Relaxed crystal structures

CuCd2BSe4 (I-4), relaxed in r2SCAN+rVV10:
{"group": "I-4", "cell": {"a": 5.713, "c": 10.734}, "sites": [["Cu", "2a", 0, 0, 0], ["Cd", "2b", 0, 0, 0.5], ["Cd", "2c", 0, 0.5, 0.25], ["B", "2d", 0, 0.5, 0.75], ["Se", "8g", 0.1888, 0.2764, 0.8656]]}

CuHg2BTe4 (I-4), relaxed in r2SCAN+rVV10:
{"group": "I-4", "cell": {"a": 6.145, "c": 11.584}, "sites": [["Cu", "2a", 0, 0, 0], ["Hg", "2b", 0, 0, 0.5], ["Hg", "2c", 0, 0.5, 0.25], ["B", "2d", 0, 0.5, 0.75], ["Te", "8g", 0.1921, 0.2712, 0.8688]]}

CuCd2BSe4 (I-42m), relaxed in r2SCAN+rVV10:
{"group": "I-42m", "cell": {"a": 5.584, "c": 11.36}, "sites": [["Cu", "2a", 0, 0, 0], ["B", "2b", 0, 0, 0.5], ["Cd", "4d", 0, 0.5, 0.25], ["Se", "8i", 0.2782, 0.2782, 0.1002]]}
